Relaxed structures from a DFT study of the gas-phase reaction MoO2Cl2 + C6H5OH → MoO2(OC6H5)Cl + HCl; second reactant: a molecular model of a phenolic hydroxyl, surface modeled: an oxidised carbon mask, or a resist

They can include metastable forms and fragments. Learned potentials proposed many of the starting structures.

A free molecule (6 C, 1 Cl, 5 H, 1 Mo and 3 O atoms, singlet), relaxed in ωB97X-D3(BJ):
16
pbc="F F F"
Mo -1.78 -1.607 1.866
Cl -2.545 -3.351 0.65
O -2.806 -0.313 1.665
O -1.733 -1.996 3.484
O -0.069 -1.151 1.299
C 0.326 -0.266 0.317
C 1.433 0.548 0.564
H 1.95 0.47 1.523
C 1.846 1.444 -0.421
H 2.711 2.087 -0.235
C 1.164 1.524 -1.638
H 1.493 2.229 -2.406
C 0.062 0.7 -1.872
H -0.474 0.754 -2.823
C -0.363 -0.203 -0.896
H -1.215 -0.865 -1.079

The reactants' complex (6 C, 2 Cl, 6 H, 1 Mo and 3 O atoms, singlet), relaxed in ωB97X-D3(BJ):
18
pbc="F F F"
Mo 1.454 0.964 -2.728
Cl 1.45 2.293 -0.893
Cl -0.333 0.869 -4.155
O 2.542 1.758 -3.69
O 2.169 -0.503 -2.434
O -0.414 -0.053 -1.406
H -1.278 0.192 -1.76
C -0.478 -0.257 -0.033
C 0.621 -0.85 0.583
H 1.484 -1.143 -0.019
C 0.588 -1.058 1.961
H 1.447 -1.522 2.453
C -0.53 -0.683 2.711
H -0.549 -0.851 3.791
C -1.622 -0.093 2.075
H -2.501 0.205 2.653
C -1.6 0.128 0.696
H -2.45 0.602 0.194
